Relaxed surfaces of ScHg2Ag3 (P-62m)

Miller indices refer to the conventional cell with roughly a = 5.1 Å, c = 5.0 Å. A slab's termination, or an adsorbate's site, needn't be the most stable one. Unless it was free, the lattice is the bulk crystal's, which may come from another functional.

A (0001) slab (6 Ag, 4 Hg and 2 Sc atoms), relaxed in RPBE with the first 6 atoms held:
12
Lattice="5.2603 0 0 -2.6302 4.5556 0 0 0 22.6269" pbc="T T F"
Ag 3.563 0 10.026
Ag 0.849 1.47 10.026
Ag -1.781 3.085 10.026
Sc 0 0 12.601
Hg 2.63 1.519 12.601
Hg 0 3.037 12.601
Hg 2.63 1.519 7.276
Hg 0 3.037 7.276
Sc 0 0 7.557
Ag 3.57 0 15.161
Ag 0.845 1.464 15.161
Ag -1.785 3.091 15.161

A (0001) slab (6 Ag, 4 Hg and 2 Sc atoms), relaxed in RPBE with the first 6 atoms held:
12
Lattice="5.2603 0 0 -2.6302 4.5556 0 0 0 22.6269" pbc="T T F"
Hg 2.63 1.519 6.026
Hg 0 3.037 6.026
Sc 0 0 6.307
Ag 3.563 0 8.776
Ag 0.849 1.47 8.776
Ag -1.781 3.085 8.776
Hg 2.63 1.519 11.34
Hg 0 3.037 11.34
Sc 0 0 11.484
Ag 3.558 0 13.973
Ag 0.851 1.474 13.973
Ag -1.779 3.081 13.973

A (0001) slab (6 Ag, 4 Hg and 2 Sc atoms), relaxed in RPBE with the first 6 atoms held:
12
Lattice="5.2603 0 0 -2.6302 4.5556 0 0 0 22.6269" pbc="T T F"
Ag 3.57 0 6.216
Ag 0.845 1.464 6.216
Ag -1.785 3.091 6.216
Sc 0 0 8.776
Hg 2.63 1.519 8.776
Hg 0 3.037 8.776
Ag 3.542 0 11.392
Ag 0.859 1.488 11.392
Ag -1.771 3.067 11.392
Sc 0 0 13.845
Hg 2.63 1.519 14.143
Hg 0 3.037 14.143

A (0001) slab with H added as an adsorbate (6 Ag, 1 H, 4 Hg and 2 Sc atoms), relaxed in RPBE with the first 6 atoms held:
13
Lattice="5.2603 0 0 -2.6302 4.5556 0 0 0 22.6269" pbc="T T F"
Hg 2.63 1.519 6.026
Hg 0 3.037 6.026
Sc 0 0 6.307
Ag 3.563 0 8.776
Ag 0.849 1.47 8.776
Ag -1.781 3.085 8.776
Hg 0 3.037 11.227
Sc 0 0 11.407
Hg 2.63 1.519 11.506
Ag 0.789 1.5 13.996
Ag -1.726 3.122 13.996
Ag 0.937 4.489 13.996
H 0 3.037 14.896

A (0001) slab with H added as an adsorbate (6 Ag, 1 H, 4 Hg and 2 Sc atoms), relaxed in RPBE with the first 6 atoms held:
13
Lattice="5.2603 0 0 -2.6302 4.5556 0 0 0 22.6269" pbc="T T F"
Hg 2.63 1.519 6.026
Hg 0 3.037 6.026
Sc 0 0 6.307
Ag 3.563 0 8.776
Ag 0.849 1.47 8.776
Ag -1.781 3.085 8.776
Hg 2.607 1.534 11.329
Hg -0.002 3.064 11.329
Sc -0.004 0.006 11.396
Ag -1.775 3.074 13.925
Ag 3.528 0 13.954
Ag 0.866 1.5 13.954
H -0.896 1.552 14.752

A (0001) slab with H added as an adsorbate (6 Ag, 1 H, 4 Hg and 2 Sc atoms), relaxed in RPBE with the first 6 atoms held:
13
Lattice="5.2603 0 0 -2.6302 4.5556 0 0 0 22.6269" pbc="T T F"
Ag 3.57 0 6.216
Ag 0.845 1.464 6.216
Ag -1.785 3.091 6.216
Sc 0 0 8.776
Hg 2.63 1.519 8.776
Hg 0 3.037 8.776
Ag -1.757 3.071 11.346
Ag 0.886 1.519 11.384
Ag 0.92 4.547 11.352
Sc 0.07 0.081 13.778
Hg 2.717 1.557 14.031
Hg -0.074 3.16 14.402
H 0.781 1.46 15.075

A (0001) slab with CO added as an adsorbate (6 Ag, 1 C, 4 Hg, 1 O and 2 Sc atoms), relaxed in RPBE with the first 6 atoms held:
14
Lattice="5.2603 0 0 -2.6302 4.5556 0 0 0 22.6269" pbc="T T F"
Ag 3.57 0 6.216
Ag 0.845 1.464 6.216
Ag -1.785 3.091 6.216
Sc 0 0 8.776
Hg 2.63 1.519 8.776
Hg 0 3.037 8.776
Ag 0.866 1.493 11.384
Ag -1.764 3.056 11.387
Ag 0.904 4.553 11.384
Sc -2.628 4.551 13.892
Hg 2.631 1.512 14.188
Hg 0.005 3.033 14.188
C -2.62 4.537 16.189
O -2.616 4.531 17.341
